Relaxed crystal structures

YBiO4 (Cmmm), relaxed in r2SCAN+rVV10:
{"group": "Cmmm", "cell": {"a": 6.954, "b": 7.257, "c": 3.395}, "sites": [["Y", "2a", 0, 0, 0], ["Bi", "2c", 0.5, 0, 0.5], ["O", "4h", 0.2063, 0, 0.5], ["O", "4i", 0, 0.3143, 0]]}

BiAlO4 (Cmmm), relaxed in r2SCAN+rVV10:
{"group": "Cmmm", "cell": {"a": 6.448, "b": 6.532, "c": 3.157}, "sites": [["Bi", "2a", 0, 0, 0], ["Al", "2c", 0.5, 0, 0.5], ["O", "4g", 0.3193, 0, 0], ["O", "4j", 0, 0.212, 0.5]]}

LaBiO4 (C2/c), relaxed in r2SCAN:
{"group": "I2/a", "cell": {"a": 5.816, "b": 11.574, "c": 5.334, "beta": 96.49}, "sites": [["La", "4e", 0.25, 0.6111, 0], ["Bi", "4e", 0.25, 0.1548, 0], ["O", "8f", 0.091, 0.4618, 0.2534], ["O", "8f", -0.0194, 0.7206, 0.2592]]}

LuBi2ScO8 (C2/c), relaxed in r2SCAN:
{"group": "C2/c", "cell": {"a": 10.062, "b": 11.419, "c": 5.358, "beta": 93.48}, "sites": [["Lu", "4e", 0, 0.3641, 0.25], ["Sc", "4e", 0, 0.826, 0.25], ["Bi", "8f", 0.2375, 0.0925, 0.2715], ["O", "8f", 0.8687, 0.0534, 0.9053], ["O", "8f", 0.8639, 0.5357, 0.9898], ["O", "8f", 0.8878, 0.2064, 0.4162], ["O", "8f", 0.8807, 0.7025, 0.4236]]}

YBi2ScO8 (C2/c), relaxed in r2SCAN:
{"group": "C2/c", "cell": {"a": 10.093, "b": 11.469, "c": 5.402, "beta": 93.97}, "sites": [["Y", "4e", 0, 0.3671, 0.25], ["Sc", "4e", 0, 0.8245, 0.25], ["Bi", "8f", 0.2351, 0.0915, 0.2754], ["O", "8f", 0.8698, 0.0542, 0.9023], ["O", "8f", 0.8623, 0.5328, 1.0007], ["O", "8f", 0.8882, 0.205, 0.4155], ["O", "8f", 0.8791, 0.7028, 0.418]]}

YBi2ScO8 (C2/c), relaxed in r2SCAN+rVV10:
{"group": "C2/c", "cell": {"a": 10.073, "b": 11.404, "c": 5.384, "beta": 93.92}, "sites": [["Y", "4e", 0, 0.3685, 0.25], ["Sc", "4e", 0, 0.8251, 0.25], ["Bi", "8f", 0.2349, 0.0925, 0.2763], ["O", "8f", 0.8705, 0.0531, 0.9026], ["O", "8f", 0.8629, 0.5322, 0.0038], ["O", "8f", 0.8877, 0.2063, 0.4166], ["O", "8f", 0.8785, 0.704, 0.4201]]}

YBi2ScO8 (C2), relaxed in r2SCAN+rVV10:
{"group": "I2", "cell": {"a": 5.327, "b": 10.898, "c": 5.156, "beta": 94.79}, "sites": [["Y", "2a", 0, 0.6155, 0], ["Sc", "2b", 0, 0.8886, 0.5], ["Bi", "2a", 0, 0.1436, 0], ["Bi", "2b", 0, 0.3539, 0.5], ["O", "4c", 0.8072, 0.4663, 0.2404], ["O", "4c", 0.6766, 0.5267, 0.7616], ["O", "4c", 0.7454, 0.7227, 0.2563], ["O", "4c", 0.7451, 0.2803, 0.7508]]}

YBi2ScO8 (P2/c), relaxed in r2SCAN+rVV10:
{"group": "P2/c", "cell": {"a": 5.128, "b": 11.151, "c": 5.344, "beta": 93.8}, "sites": [["Y", "2e", 0, 0.3632, 0.25], ["Sc", "2e", 0, 0.8488, 0.25], ["Bi", "2f", 0.5, 0.0946, 0.25], ["Bi", "2f", 0.5, 0.6052, 0.25], ["O", "4g", 0.7337, 0.0435, 0.9468], ["O", "4g", 0.745, 0.5279, 0.0044], ["O", "4g", 0.7607, 0.2095, 0.4325], ["O", "4g", 0.7689, 0.7146, 0.4215]]}

YBi2ScO8 (P2/c), relaxed in r2SCAN+rVV10:
{"group": "P2/n", "cell": {"a": 10.213, "b": 5.715, "c": 5.37, "beta": 93.89}, "sites": [["Y", "2e", 0.25, 0.6951, 0.25], ["Sc", "2f", 0.75, 0.6861, 0.25], ["Bi", "4g", 0.0018, 0.1832, 0.2494], ["O", "4g", 0.1201, 0.0814, 0.9502], ["O", "4g", 0.608, 0.0973, 0.9465], ["O", "4g", 0.1382, 0.3942, 0.4257], ["O", "4g", 0.6298, 0.4205, 0.4063]]}
